Relaxed structures: P63/mmc MoS2(0001) on R3m InSe(0001)

7 cells of MoS2(0001) on 4 of InSe(0001), with [1-540] along [1-210]; the film is strained by −4.2% and −4.2% in the plane and +2.6% along its normal. The learned potential PET-MAD placed the film on the substrate, for up to three pairs of terminations. DFT then relaxed up to 6 Å on each side of the interface, with the rest of the substrate held and the rest of the film rigid, and the same atoms of each slab alone.

The strained slab of P63/mmc MoS2(0001) alone (28 Mo and 56 S atoms), relaxed in r2SCAN+rVV10:
84
Lattice="8.044 0 0 -4.022 6.9663 0 0 0 35.84" pbc="T T F"
S 4.651 0.659 6.907
S -0.52 1.654 6.907
S 2.352 2.649 6.907
S 5.225 3.645 6.908
S 0.054 4.64 6.908
S 2.928 5.635 6.907
S -2.243 6.63 6.907
Mo 6.374 0.326 8.507
Mo 1.203 1.322 8.507
Mo 4.075 2.317 8.507
Mo -1.096 3.312 8.507
Mo 1.777 4.307 8.507
Mo 4.651 5.303 8.507
Mo -0.521 6.298 8.507
S 4.649 0.661 10.104
S -0.522 1.655 10.104
S 2.351 2.651 10.104
S 5.224 3.645 10.104
S 0.053 4.641 10.104
S 2.926 5.636 10.104
S -2.245 6.631 10.104
S 6.371 0.318 13.143
S 1.2 1.313 13.143
S 4.073 2.308 13.143
S -1.098 3.304 13.143
S 1.774 4.299 13.143
S 4.647 5.294 13.143
S -0.524 6.289 13.143
Mo 4.647 0.649 14.741
Mo -0.524 1.645 14.741
Mo 2.349 2.64 14.741
Mo 5.222 3.635 14.741
Mo 0.05 4.63 14.741
Mo 2.923 5.625 14.741
Mo -2.248 6.62 14.741
S 6.371 0.319 16.339
S 1.2 1.314 16.339
S 4.073 2.309 16.339
S -1.098 3.304 16.339
S 1.775 4.3 16.339
S 4.647 5.295 16.339
S -0.524 6.29 16.339
S 4.647 0.652 19.5
S -0.524 1.647 19.5
S 2.349 2.642 19.5
S 5.222 3.637 19.5
S 0.051 4.633 19.5
S 2.924 5.628 19.5
S -2.247 6.623 19.5
Mo 6.372 0.32 21.097
Mo 1.201 1.315 21.097
Mo 4.074 2.31 21.097
Mo -1.097 3.305 21.097
Mo 1.775 4.301 21.097
Mo 4.648 5.296 21.097
Mo -0.523 6.291 21.097
S 4.648 0.652 22.695
S -0.523 1.647 22.695
S 2.35 2.642 22.695
S 5.223 3.637 22.695
S 0.052 4.632 22.695
S 2.925 5.628 22.695
S -2.247 6.623 22.695
S 6.362 0.315 25.735
S 1.191 1.31 25.735
S 4.064 2.305 25.735
S -1.107 3.301 25.735
S 1.766 4.296 25.735
S 4.638 5.291 25.735
S -0.533 6.286 25.735
Mo 4.638 0.645 27.333
Mo -0.533 1.64 27.333
Mo 2.34 2.635 27.333
Mo 5.213 3.631 27.333
Mo 0.041 4.626 27.333
Mo 2.914 5.621 27.333
Mo -2.257 6.616 27.333
S 6.363 0.315 28.933
S 1.192 1.311 28.933
S 4.065 2.306 28.933
S -1.106 3.301 28.933
S 1.767 4.296 28.933
S 4.639 5.291 28.933
S -0.532 6.287 28.933
